Relaxed structures: Ba0.5Pb0.5Hf0.5Ti0.5O3/Ba0.5Sr0.5Zr0.75Sn0.25O3 on Ba0.5Pb0.5Hf0.5Ti0.5O3(001)

Each layer is strained to the substrate's lattice, and an alloy is one ordered cell. In a superlattice, the layers' middles were held while the interfaces relaxed.

Bulk Ba0.5Sr0.5Zr0.75Sn0.25O3, strained in its (001) plane, started from a⁻a⁻c⁺ tilts (Ba0.5Sr0.5Zr0.75Sn0.25O3), relaxed in r2SCAN:
{"group": "P-1", "cell": {"a": 5.734, "b": 5.734, "c": 8.42, "alpha": 90.09, "beta": 90.1, "gamma": 90.0}, "sites": [["Ba", "2i", 0.4936, 0.9927, 0.2531], ["O", "2i", 0.0226, 0.9652, 0.7498], ["O", "2i", 0.202, 0.7018, 0.0288], ["O", "2i", 0.231, 0.727, 0.4709], ["O", "2i", 0.265, 0.2386, 0.4993], ["O", "2i", 0.2941, 0.206, 0.0007], ["O", "2i", 0.4639, 0.5215, 0.7488], ["Sn", "1h", 0.5, 0.5, 0.5], ["Sr", "2i", 0.007, 0.5082, 0.7456], ["Zr", "1a", 0, 0, 0], ["Zr", "1b", 0, 0, 0.5], ["Zr", "1e", 0.5, 0.5, 0]]}

Bulk Ba0.5Sr0.5Zr0.75Sn0.25O3, strained in its (001) plane, started from a⁻a⁻c⁻ tilts (Ba0.5Sr0.5Zr0.75Sn0.25O3), relaxed in r2SCAN:
{"group": "P2/m", "cell": {"a": 5.734, "b": 8.447, "c": 5.734, "beta": 90.0}, "sites": [["Ba", "2j", 0.5, 0.2528, 0], ["O", "2i", 0, 0.2502, 0], ["O", "2l", 0.5, 0.2512, 0.5], ["O", "2m", 0.1951, 0, 0.695], ["O", "2m", 0.2986, 0, 0.2015], ["O", "2n", 0.2118, 0.5, 0.2924], ["O", "2n", 0.2842, 0.5, 0.7807], ["Sn", "1h", 0.5, 0.5, 0.5], ["Sr", "2k", 0, 0.2521, 0.5], ["Zr", "1a", 0, 0, 0], ["Zr", "1b", 0, 0.5, 0], ["Zr", "1g", 0.5, 0, 0.5]]}

A superlattice of the two layers (12 Ba, 6 Hf, 72 O, 6 Pb, 3 Sn, 6 Sr, 5 Ti and 10 Zr atoms), relaxed in r2SCAN:
120
Lattice="5.734 0 0 0 5.734 0 0.0678 -0.0666 49.7972" pbc="T T T"
O 2.995 2.843 2.023
Pb 5.582 3.084 2.068
O 5.723 5.572 2.073
Ba 2.85 5.725 2.069
Ti 5.726 0.043 4.066
O 1.429 1.3 4.074
O 4.34 1.301 4.085
Hf 2.822 2.844 4.088
O 4.387 4.225 4.07
O 1.417 4.275 4.091
O 5.719 5.586 6.042
Pb 5.609 3.042 6.082
Ba 2.864 5.725 6.114
O 2.985 2.837 6.155
O 1.501 1.443 8.12
Ti 2.892 2.842 8.125
O 1.488 4.23 8.088
O 4.282 4.242 8.129
Hf 0.025 5.709 8.125
O 4.295 1.455 8.161
O 2.811 2.867 10.104
Pb 0.133 2.939 10.156
O 0.062 5.618 10.208
Ba 2.912 5.717 10.156
O 1.437 1.353 12.184
O 4.384 1.368 12.151
Hf 2.904 2.83 12.187
O 1.423 4.293 12.223
O 4.37 4.307 12.19
Ti 0.037 5.697 12.187
O 5.745 0.043 14.167
Pb 5.674 2.721 14.218
Ba 2.896 5.677 14.218
O 2.997 2.793 14.27
O 1.499 1.454 16.248
Ti 2.923 2.808 16.244
O 1.539 4.245 16.199
O 4.293 4.243 16.246
Hf 0.051 5.626 16.237
O 4.323 1.448 16.266
O 2.84 2.834 18.22
O 0.08 0.082 18.328
Pb 0.18 2.558 18.284
Ba 2.941 5.671 18.262
O 1.418 1.442 20.302
O 4.39 1.393 20.287
Hf 2.978 2.82 20.292
O 1.471 4.37 20.301
O 4.375 4.367 20.316
Ti 0.076 5.61 20.316
O 0.085 0.101 22.307
Pb 0.221 2.57 22.316
Ba 2.955 5.672 22.317
O 2.81 2.814 22.37
O 4.09 1.121 24.469
O 1.176 1.697 24.496
Zr 2.937 2.815 24.497
O 1.771 4.54 24.479
Zr 0.066 5.658 24.47
O 4.622 3.991 24.571
O 0.083 -0.013 26.576
Sr 0.07 2.79 26.613
O 2.889 2.79 26.604
Ba 2.938 5.676 26.601
O 1.69 1.199 28.714
O 4.579 1.611 28.691
Sn 2.929 2.805 28.694
O 1.279 4 28.692
O 4.175 4.408 28.668
Zr 0.067 5.674 28.687
Sr 0.065 2.802 30.778
O 2.941 2.81 30.787
O 0.058 5.664 30.794
Ba 2.935 5.667 30.772
O 4.089 1.088 32.902
O 1.186 1.682 32.902
Zr 2.935 2.8 32.902
O 4.683 3.918 32.902
O 1.78 4.512 32.903
Zr 0.068 5.667 32.902
Sr 0.068 2.8 35.032
O 2.935 2.8 35.025
O 0.067 5.667 35.016
Ba 2.935 5.667 35.038
O 1.697 1.19 37.126
O 4.587 1.61 37.126
Sn 2.935 2.8 37.126
O 1.282 3.99 37.126
O 4.172 4.41 37.126
Zr 0.068 5.667 37.126
Sr 0.068 2.8 39.22
O 2.934 2.8 39.228
O 0.068 5.667 39.236
Ba 2.935 5.667 39.215
O 4.091 1.087 41.339
O 1.185 1.681 41.329
Zr 2.934 2.796 41.336
O 4.681 3.918 41.347
O 1.779 4.507 41.338
Zr 0.069 5.665 41.339
O 2.923 2.781 43.447
O 0.081 5.675 43.443
Sr 0.071 2.792 43.458
Ba 2.936 5.661 43.463
O 4.59 1.593 45.538
Sn 2.941 2.79 45.531
O 1.292 3.984 45.537
O 4.184 4.394 45.511
Zr 0.071 5.655 45.545
O 1.694 1.187 45.564
Sr 0.066 2.803 47.612
O 2.978 2.806 47.611
Ba 2.935 5.651 47.62
O 5.789 5.607 47.652
O 1.262 1.58 49.647
Hf 0.072 -0.066 49.736
O 4.128 1.074 49.719
Zr 2.93 2.778 49.705
O 4.677 3.925 49.713
O 1.756 4.459 49.732
